Relaxed crystal structures

KMgBi (P4/nmm), relaxed in PBE:
{"group": "P4/nmm", "origin": 2, "cell": {"a": 4.932, "c": 8.515}, "sites": [["K", "2c", 0.25, 0.25, 0.6527], ["Mg", "2a", 0.75, 0.25, 0], ["Bi", "2c", 0.25, 0.25, 0.2056]]}

ZrCoBi (F-43m), relaxed in PBE:
{"group": "F-43m", "cell": {"a": 6.223}, "sites": [["Zr", "4b", 0.5, 0.5, 0.5], ["Co", "4c", 0.25, 0.25, 0.25], ["Bi", "4a", 0, 0, 0]]}

ScNiBi (F-43m), relaxed in PBE:
{"group": "F-43m", "cell": {"a": 6.26}, "sites": [["Sc", "4b", 0.5, 0.5, 0.5], ["Ni", "4c", 0.25, 0.25, 0.25], ["Bi", "4a", 0, 0, 0]]}

LiBaBi (P63/mmc), relaxed in PBE:
{"group": "P6_3/mmc", "cell": {"a": 5.029, "c": 9.254}, "sites": [["Ba", "2a", 0, 0, 0], ["Li", "2d", "1/3", "2/3", 0.75], ["Bi", "2c", "1/3", "2/3", 0.25]]}

KMg4Bi3 (Cmcm), relaxed in PBE:
{"group": "Cmcm", "cell": {"a": 4.826, "b": 15.89, "c": 13.64}, "sites": [["K", "4c", 0, 0.6809, 0.25], ["Mg", "8f", 0, 0.9608, 0.1284], ["Mg", "8f", 0, 0.3208, 0.0524], ["Bi", "4c", 0, 0.4057, 0.25], ["Bi", "8f", 0, 0.1338, 0.0578]]}

KBiTe2 (R-3m), relaxed in PBE:
{"group": "R-3m", "cell": {"a": 4.595, "c": 24.959}, "sites": [["K", "3a", 0, 0, 0], ["Bi", "3b", 0, 0, 0.5], ["Te", "6c", 0, 0, 0.2373]]}
